Relaxed structures from a DFT study of these cases:
- Ti in place of one Pd atom in the top plane of the Pd(111) surface
- Ti in place of one Pd atom 2.3 Å below the Pd(111) surface
- Ti in place of one Pd atom 4.5 Å below the Pd(111) surface

They can include metastable forms, forms that only their symmetry keeps from distorting, and reference structures, such as a clean host or a free molecule. Many lattices were held, and may come from another functional. Learned potentials proposed many of the starting structures, and made any amorphous part.

A slab (53 Pd and 1 Ti atoms), relaxed in rev-vdW-DF2 with the first 18 atoms held:
54
Lattice="8.2915 0 0 -4.1457 7.1806 0 0 0 24.8" pbc="T T F"
Pd 0 1.596 5.5
Pd 2.764 1.596 5.5
Pd 5.528 1.596 5.5
Pd -1.382 3.989 5.5
Pd 1.382 3.989 5.5
Pd 4.146 3.989 5.5
Pd -2.764 6.383 5.5
Pd 0 6.383 5.5
Pd 2.764 6.383 5.5
Pd 1.382 0.798 7.757
Pd 4.146 0.798 7.757
Pd 6.91 0.798 7.757
Pd 0 3.191 7.757
Pd 2.764 3.191 7.757
Pd 5.528 3.191 7.757
Pd -1.382 5.585 7.757
Pd 1.382 5.585 7.757
Pd 4.146 5.585 7.757
Pd 0 0.001 10.007
Pd 2.764 0 10.004
Pd 5.528 0 10.004
Pd -1.381 2.395 10.004
Pd 1.381 2.394 10.004
Pd 4.146 2.394 10.008
Pd -2.763 4.788 10.004
Pd 0.001 4.788 9.985
Pd 2.763 4.788 10.004
Pd 0 1.597 12.261
Pd 2.764 1.597 12.262
Pd 5.528 1.597 12.262
Pd -1.379 3.992 12.25
Pd 1.381 3.992 12.25
Pd 4.147 3.991 12.262
Pd -2.764 6.384 12.261
Pd 0.001 6.382 12.25
Pd 2.764 6.384 12.261
Pd 1.382 0.801 14.516
Pd 4.146 0.807 14.532
Pd 6.91 0.801 14.516
Pd 0.001 3.195 14.514
Pd 2.77 3.191 14.532
Pd 5.523 3.191 14.532
Pd -1.381 5.587 14.513
Pd 1.382 5.587 14.514
Pd 4.146 5.588 14.516
Ti 4.149 2.396 16.525
Pd -0.001 0.002 16.765
Pd 2.784 0.048 16.785
Pd 5.507 0.048 16.786
Pd 1.43 2.393 16.785
Pd 6.861 2.393 16.785
Pd 2.792 4.75 16.785
Pd 0 4.791 16.764
Pd 5.5 4.751 16.785

A slab (53 Pd and 1 Ti atoms), relaxed in rev-vdW-DF2 with the first 18 atoms held:
54
Lattice="8.2915 0 0 -4.1457 7.1806 0 0 0 24.8" pbc="T T F"
Pd 0 1.596 5.5
Pd 2.764 1.596 5.5
Pd 5.528 1.596 5.5
Pd -1.382 3.989 5.5
Pd 1.382 3.989 5.5
Pd 4.146 3.989 5.5
Pd -2.764 6.383 5.5
Pd 0 6.383 5.5
Pd 2.764 6.383 5.5
Pd 1.382 0.798 7.757
Pd 4.146 0.798 7.757
Pd 6.91 0.798 7.757
Pd 0 3.191 7.757
Pd 2.764 3.191 7.757
Pd 5.528 3.191 7.757
Pd -1.382 5.585 7.757
Pd 1.382 5.585 7.757
Pd 4.146 5.585 7.757
Pd 0 0.003 10
Pd 2.766 0.002 10.012
Pd 5.525 0.002 10.011
Pd -1.381 2.395 10.004
Pd 1.381 2.395 10.004
Pd 4.146 2.391 10.011
Pd -2.762 4.786 10
Pd 0 4.786 10.004
Pd 2.761 4.786 10
Pd 4.146 3.99 12.247
Pd -2.763 6.384 12.247
Pd 2.764 6.385 12.246
Pd 0.001 1.596 12.262
Pd 2.785 1.586 12.287
Pd 5.508 1.586 12.287
Pd -1.382 3.992 12.262
Pd 1.384 3.991 12.262
Pd 0.001 6.408 12.287
Pd 1.423 0.799 14.498
Pd 6.872 0.799 14.498
Pd 0.001 3.194 14.506
Pd 2.786 3.16 14.498
Pd 5.508 3.16 14.498
Pd -1.362 5.622 14.498
Pd 1.365 5.622 14.498
Pd 4.147 5.587 14.472
Ti 4.147 0.8 14.586
Pd 0.002 0.003 16.726
Pd 2.785 0.014 16.746
Pd 5.511 0.014 16.745
Pd 4.148 2.375 16.746
Pd -2.762 4.79 16.726
Pd 2.766 4.79 16.726
Pd -1.38 2.396 16.764
Pd 1.385 2.396 16.764
Pd 0.002 4.791 16.764

A slab (53 Pd and 1 Ti atoms), relaxed in rev-vdW-DF2 with the first 18 atoms held:
54
Lattice="8.2915 0 0 -4.1457 7.1806 0 0 0 24.8" pbc="T T F"
Pd 0 1.596 5.5
Pd 2.764 1.596 5.5
Pd 5.528 1.596 5.5
Pd -1.382 3.989 5.5
Pd 1.382 3.989 5.5
Pd 4.146 3.989 5.5
Pd -2.764 6.383 5.5
Pd 0 6.383 5.5
Pd 2.764 6.383 5.5
Pd 1.382 0.798 7.757
Pd 4.146 0.798 7.757
Pd 6.91 0.798 7.757
Pd 0 3.191 7.757
Pd 2.764 3.191 7.757
Pd 5.528 3.191 7.757
Pd -1.382 5.585 7.757
Pd 1.382 5.585 7.757
Pd 4.146 5.585 7.757
Pd -1.383 2.394 10.006
Pd 1.383 2.394 10.006
Pd 4.146 2.393 9.999
Pd -2.763 4.788 9.999
Pd 0 4.809 10.03
Pd 2.763 4.788 9.999
Pd -4.146 7.179 10.007
Pd -1.363 7.17 10.03
Pd 1.363 7.17 10.03
Pd 2.78 1.567 12.249
Pd 5.512 1.567 12.249
Pd -1.365 4.018 12.249
Pd 1.364 4.018 12.249
Pd 4.146 3.99 12.243
Pd -2.73 6.383 12.249
Pd 2.73 6.383 12.249
Pd 0 1.595 12.253
Ti 0 6.384 12.279
Pd 1.381 0.799 14.496
Pd 4.146 0.783 14.461
Pd 6.91 0.798 14.496
Pd 0 3.19 14.495
Pd 2.764 3.192 14.488
Pd 5.527 3.192 14.488
Pd -1.368 5.593 14.461
Pd 1.368 5.593 14.461
Pd 4.146 5.585 14.489
Pd 2.766 0.001 16.739
Pd 5.524 0.001 16.74
Pd 0 4.792 16.739
Pd 0 0 16.757
Pd 1.385 2.397 16.757
Pd 4.146 2.401 16.756
Pd 6.907 2.397 16.757
Pd 2.768 4.788 16.757
Pd 5.523 4.788 16.757
